Relaxed surfaces of Au2MnAl (Fm-3m)

Miller indices refer to the conventional cell with roughly a = 6.4 Å. A slab's termination, or an adsorbate's site, needn't be the most stable one. Unless it was free, the lattice is the bulk crystal's, which may come from another functional.

A (111) slab (4 Al, 8 Au and 4 Mn atoms, net moment 17.3 μB), relaxed in RPBE with the first 6 atoms held:
16
Lattice="4.5615 0 0 0 7.9008 0 0 0 21.7289" pbc="T T F"
Mn 0 0 9.933
Mn 2.281 3.95 9.933
Au 0 2.634 10.864
Au 2.281 6.584 10.864
Al 2.281 1.317 11.796
Al 0 5.267 11.796
Au 0 0.008 7.331
Au 2.281 1.631 8.015
Al 2.281 6.741 8.208
Al 0 2.744 8.254
Au 0 5.277 8.689
Au 2.281 4.017 12.81
Au 0 7.819 12.886
Mn 2.281 6.542 13.647
Mn 0 2.722 13.682
Au 2.281 1.326 14.324

A (111) slab (4 Al, 8 Au and 4 Mn atoms, net moment 17.2 μB), relaxed in RPBE with the first 9 atoms held:
16
Lattice="4.5615 0 0 0 7.9008 0 0 0 21.7289" pbc="T T F"
Au 0 0.008 6.081
Au 2.281 1.631 6.765
Al 0 2.744 7.004
Al 2.281 6.741 6.958
Au 0 5.277 7.439
Mn 0 0 8.683
Mn 2.281 3.95 8.683
Au 0 2.634 9.614
Au 2.281 6.584 9.614
Al 2.281 1.326 10.058
Al 0 5.262 10.634
Au 2.281 4.05 11.576
Au 0 7.795 11.64
Mn 0 2.757 12.411
Mn 2.281 6.554 12.4
Au 2.281 1.349 12.709

A (111) slab (4 Al, 8 Au and 4 Mn atoms, net moment 17.3 μB), relaxed in RPBE with the first 9 atoms held:
16
Lattice="4.5615 0 0 0 7.9008 0 0 0 21.7289" pbc="T T F"
Au 2.281 1.326 6.155
Mn 0 2.722 6.797
Mn 2.281 6.542 6.832
Au 0 7.819 7.593
Au 2.281 4.017 7.669
Al 2.281 1.317 8.683
Al 0 5.267 8.683
Au 0 2.634 9.614
Au 2.281 6.584 9.614
Mn 0 0.042 10.353
Mn 2.281 3.903 10.821
Au 0 5.316 11.731
Al 0 2.764 12.238
Al 2.281 6.814 12.23
Au 2.281 1.707 12.623
Au 0 0.046 13.014

A (111) slab with H added as an adsorbate (8 Al, 16 Au, 1 H and 8 Mn atoms, net moment 33.8 μB), relaxed in RPBE with the first 18 atoms held:
33
Lattice="4.5615 7.9008 0 -4.5615 7.9008 0 0 0 21.7289" pbc="T T F"
Au 0 0.008 6.081
Au 0 7.909 6.081
Au -2.281 9.531 6.765
Au 2.281 9.531 6.765
Al 0 2.744 7.004
Al -2.281 6.741 6.958
Al 2.281 6.741 6.958
Al 0 10.645 7.004
Au 0 5.277 7.439
Au 0 13.178 7.439
Mn 0 0 8.683
Mn -2.281 3.95 8.683
Mn 2.281 3.95 8.683
Mn 0 7.901 8.683
Au 0 2.634 9.614
Au -2.281 6.584 9.614
Au 2.281 6.584 9.614
Au 0 10.534 9.614
Al 2.281 9.227 10.048
Al -2.281 9.219 10.088
Al -0.003 5.265 10.639
Al 0.002 13.166 10.638
Au -2.282 4.048 11.548
Au 2.28 4.058 11.584
Au -0.013 7.8 11.614
Au 0.01 15.702 11.613
Mn 0.004 2.773 12.415
Mn 2.28 6.559 12.391
Mn -0.006 10.673 12.415
Mn -2.283 6.515 12.482
Au -2.282 9.246 12.698
Au 2.28 9.249 12.67
H -2.297 6.116 14.052

A (111) slab with H added as an adsorbate (8 Al, 16 Au, 1 H and 8 Mn atoms, net moment 34.2 μB), relaxed in RPBE with the first 18 atoms held:
33
Lattice="4.5615 7.9008 0 -4.5615 7.9008 0 0 0 21.7289" pbc="T T F"
Au 0 0.008 6.081
Au 0 7.909 6.081
Au -2.281 9.531 6.765
Au 2.281 9.531 6.765
Al 0 2.744 7.004
Al -2.281 6.741 6.958
Al 2.281 6.741 6.958
Al 0 10.645 7.004
Au 0 5.277 7.439
Au 0 13.178 7.439
Mn 0 0 8.683
Mn -2.281 3.95 8.683
Mn 2.281 3.95 8.683
Mn 0 7.901 8.683
Au 0 2.634 9.614
Au -2.281 6.584 9.614
Au 2.281 6.584 9.614
Au 0 10.534 9.614
Al -2.281 9.238 10.042
Al 2.281 9.246 10.191
Al -0.024 5.262 10.681
Al 0.024 13.162 10.681
Au -0.01 7.861 11.547
Au 0.01 15.762 11.547
Au 2.281 4.134 11.605
Au -2.281 4.042 11.709
Mn 0.024 2.808 12.429
Mn -2.281 6.589 12.377
Mn 2.281 6.655 12.435
Mn -0.024 10.709 12.429
Au -2.281 9.286 12.681
Au 2.281 9.334 12.875
H 2.281 7.813 13.837

A (111) slab with H added as an adsorbate (8 Al, 16 Au, 1 H and 8 Mn atoms, net moment 34.3 μB), relaxed in RPBE with the first 18 atoms held:
33
Lattice="4.5615 7.9008 0 -4.5615 7.9008 0 0 0 21.7289" pbc="T T F"
Au -2.281 9.227 6.155
Au 2.281 9.227 6.155
Mn 0 2.722 6.797
Mn -2.281 6.542 6.832
Mn 2.281 6.542 6.832
Mn 0 10.623 6.797
Au 0 7.819 7.593
Au 0 15.72 7.593
Au -2.281 4.017 7.669
Au 2.281 4.017 7.669
Al 0 5.267 8.683
Al -2.281 9.218 8.683
Al 2.281 9.218 8.683
Al 0 13.168 8.683
Au 0 2.634 9.614
Au -2.281 6.584 9.614
Au 2.281 6.584 9.614
Au 0 10.534 9.614
Mn -0.001 0.004 10.349
Mn 0.014 7.93 10.345
Mn -2.212 11.762 10.884
Mn 2.139 11.871 10.946
Au 0.032 5.23 11.515
Al -0.066 2.693 12.213
Al -2.333 6.755 12.214
Al -0.086 10.447 12.237
Al 2.242 6.674 12.253
Au -0.209 13.006 12.328
Au 2.225 9.466 12.479
H -2.849 5.033 12.56
Au -2.374 9.484 12.645
Au -0.058 7.784 13.004
Au 4.498 7.868 13.014
